Relaxed crystal structures

CdC4N2H14Cl4 (P21/c), relaxed in r2SCAN+D4:
{"group": "P2_1/c", "cell": {"a": 9.89, "b": 7.538, "c": 7.344, "beta": 99.26}, "sites": [["N", "4e", 0.2312, 0.02, 0.5184], ["H", "4e", 0.1435, 0.5193, 0.0655], ["H", "4e", 0.2165, 0.0032, 0.3777], ["H", "4e", 0.2444, 0.1547, 0.5432], ["H", "4e", 0.3076, 0.7237, 0.1194], ["H", "4e", 0.3755, 0.5384, 0.2511], ["H", "4e", 0.4356, 0.6453, 0.8692], ["H", "4e", 0.4567, 0.1832, 0.4203], ["Cd", "2a", 0, 0, 0], ["C", "4e", 0.3479, 0.5902, 0.1115], ["C", "4e", 0.4679, 0.5909, 0.0073], ["Cl", "4e", 0.0364, 0.7772, 0.7319], ["Cl", "4e", 0.2596, 0.0624, 0.073]]}

ZnC4N2H14Br4 (P21/c), relaxed in r2SCAN+D4:
{"group": "P2_1/c", "cell": {"a": 9.367, "b": 7.773, "c": 7.916, "beta": 102.35}, "sites": [["N", "4e", 0.2272, 0.0307, 0.5621], ["H", "4e", 0.1579, 0.4611, 0.1465], ["H", "4e", 0.1718, -0.0338, 0.4538], ["H", "4e", 0.246, 0.1561, 0.5297], ["H", "4e", 0.3276, 0.6875, 0.1819], ["H", "4e", 0.4142, 0.4923, 0.2598], ["H", "4e", 0.4076, 0.6456, 0.9019], ["H", "4e", 0.4493, 0.1742, 0.4171], ["Zn", "2a", 0, 0, 0], ["C", "4e", 0.3635, 0.5631, 0.1437], ["C", "4e", 0.4658, 0.5841, 0.021], ["Br", "4e", 0.0332, 0.7397, 0.7613], ["Br", "4e", 0.2648, 0.0423, 0.0602]]}

CdC4N2H14Br4 (P21/c), relaxed in r2SCAN+D4:
{"group": "P2_1/c", "cell": {"a": 9.584, "b": 7.923, "c": 8.012, "beta": 101.69}, "sites": [["N", "4e", 0.2369, 0.0278, 0.5782], ["H", "4e", 0.1745, 0.4698, 0.168], ["H", "4e", 0.1766, -0.0246, 0.4694], ["H", "4e", 0.2587, 0.1527, 0.555], ["H", "4e", 0.3293, 0.7012, 0.1634], ["H", "4e", 0.4214, 0.5217, 0.2608], ["H", "4e", 0.4027, 0.6276, 0.8891], ["H", "4e", 0.4572, 0.1809, 0.4422], ["Cd", "2a", 0, 0, 0], ["C", "4e", 0.3675, 0.5759, 0.1399], ["C", "4e", 0.4636, 0.5835, 0.0118], ["Br", "4e", 0.043, 0.7297, 0.777], ["Br", "4e", 0.2799, 0.0562, 0.0537]]}

ZnC4N2H14Cl4 (P21/c), relaxed in r2SCAN+D4:
{"group": "P2_1/c", "cell": {"a": 9.196, "b": 7.414, "c": 7.521, "beta": 102.47}, "sites": [["N", "4e", 0.2209, 0.034, 0.5574], ["H", "4e", 0.149, 0.4549, 0.144], ["H", "4e", 0.1659, -0.0356, 0.4439], ["H", "4e", 0.2405, 0.1647, 0.5219], ["H", "4e", 0.3202, 0.6937, 0.1871], ["H", "4e", 0.4081, 0.4893, 0.271], ["H", "4e", 0.4095, 0.6563, 0.8995], ["H", "4e", 0.4469, 0.179, 0.4061], ["Zn", "2a", 0, 0, 0], ["C", "4e", 0.3585, 0.5639, 0.1482], ["C", "4e", 0.4659, 0.5879, 0.0238], ["Cl", "4e", 0.0291, 0.7398, 0.7585], ["Cl", "4e", 0.2524, 0.0392, 0.0618]]}

HgC4N2H14Cl4 (P21/c), relaxed in r2SCAN+D4:
{"group": "P2_1/c", "cell": {"a": 9.072, "b": 7.691, "c": 8.005, "beta": 103.06}, "sites": [["N", "4e", 0.2209, 0.0343, 0.5648], ["H", "4e", 0.1514, 0.0432, 0.6494], ["H", "4e", 0.1607, 0.5259, 0.9552], ["H", "4e", 0.2448, 0.1611, 0.5374], ["H", "4e", 0.3191, 0.6961, 0.1691], ["H", "4e", 0.4, 0.6405, 0.8957], ["H", "4e", 0.4152, 0.5062, 0.2594], ["H", "4e", 0.4509, 0.181, 0.4271], ["Hg", "2a", 0, 0, 0], ["C", "4e", 0.3595, 0.5691, 0.1398], ["C", "4e", 0.4631, 0.5854, 0.0167], ["Cl", "4e", 0.0402, 0.731, 0.7741], ["Cl", "4e", 0.2769, 0.054, 0.0567]]}

HgC4N2H14Br4 (P21/c), relaxed in r2SCAN+D4:
{"group": "P2_1/c", "cell": {"a": 9.259, "b": 8.039, "c": 8.364, "beta": 102.28}, "sites": [["N", "4e", 0.2243, 0.0362, 0.5582], ["H", "4e", 0.1542, 0.4538, 0.1378], ["H", "4e", 0.167, -0.0217, 0.4536], ["H", "4e", 0.2489, 0.157, 0.5313], ["H", "4e", 0.3185, 0.6832, 0.1629], ["H", "4e", 0.4111, 0.5002, 0.2456], ["H", "4e", 0.4038, 0.6359, 0.9014], ["H", "4e", 0.4541, 0.1724, 0.4271], ["Hg", "2a", 0, 0, 0], ["C", "4e", 0.3588, 0.5626, 0.1325], ["C", "4e", 0.463, 0.5811, 0.0166], ["Br", "4e", 0.0401, 0.7326, 0.7724], ["Br", "4e", 0.2875, 0.0511, 0.0567]]}
